Relaxed point defects in Nb3Al2C (P4132)

Each is one defect in a periodic cell, named by the atoms that it adds and removes. Nearby atoms may have rearranged, and its site needn't be the most stable one. Unless it was free, the lattice is the bulk crystal's, which may come from another functional.

One Al vacancy (Al15C8Nb24), relaxed in r2SCAN:
47
Lattice="-7.0952 -7.0952 0 0 7.0952 7.0952 -7.0952 0 -7.0952" pbc="T T T"
Nb -10.333 -2.668 -5.012
C -11.541 -4.445 -4.445
Nb -8.585 -0.331 -4.387
Al -7.559 -3.009 -4.064
Nb -6.209 1.473 -3.841
Nb -9.763 -5.012 -3.238
Al -4.083 -0.52 -3.078
Al -11.159 -0.464 -3.009
Nb -12.107 -3.238 -2.668
C -7.98 0.891 -2.647
Al -9.377 -2.282 -2.282
Nb -6.781 -0.89 -2.088
Nb -7.426 -4.387 -1.49
Nb -7.404 2.667 -1.461
Al -4.808 1.274 -1.274
C -6.204 -2.647 -0.884
Nb -9.183 0.315 -0.89
Nb -2.098 0.297 -0.918
C -6.201 4.461 -0.863
Al -10.104 -4.064 -0.464
Al -10.173 3.012 -0.52
Nb -11.482 -1.49 -0.331
Nb -4.428 -1.461 -0.309
Nb -7.985 -2.088 0.315
Nb -8.013 4.998 0.297
Al -6.591 0.504 0.504
Nb -5.623 -3.841 0.886
C -9.743 -0.884 0.891
C -2.634 -0.863 0.894
Nb -5.631 3.247 0.886
Al -1.095 2.103 1.197
Al -8.369 2.287 1.274
Nb -10.936 0.886 1.473
Nb -3.849 0.886 1.464
Nb -3.244 4.446 2.087
Al -5.898 6 2.103
Al -5.821 -1.274 2.287
Nb -8.556 -0.309 2.667
C -4.43 2.665 2.665
Al -7.615 -3.078 3.012
Nb -6.209 1.464 3.247
Nb -2.65 2.087 3.851
Nb -5.009 3.851 4.446
C -7.958 0.894 4.461
Al -2.28 4.815 4.815
Nb -6.798 -0.918 4.998
Al -4.992 1.197 6
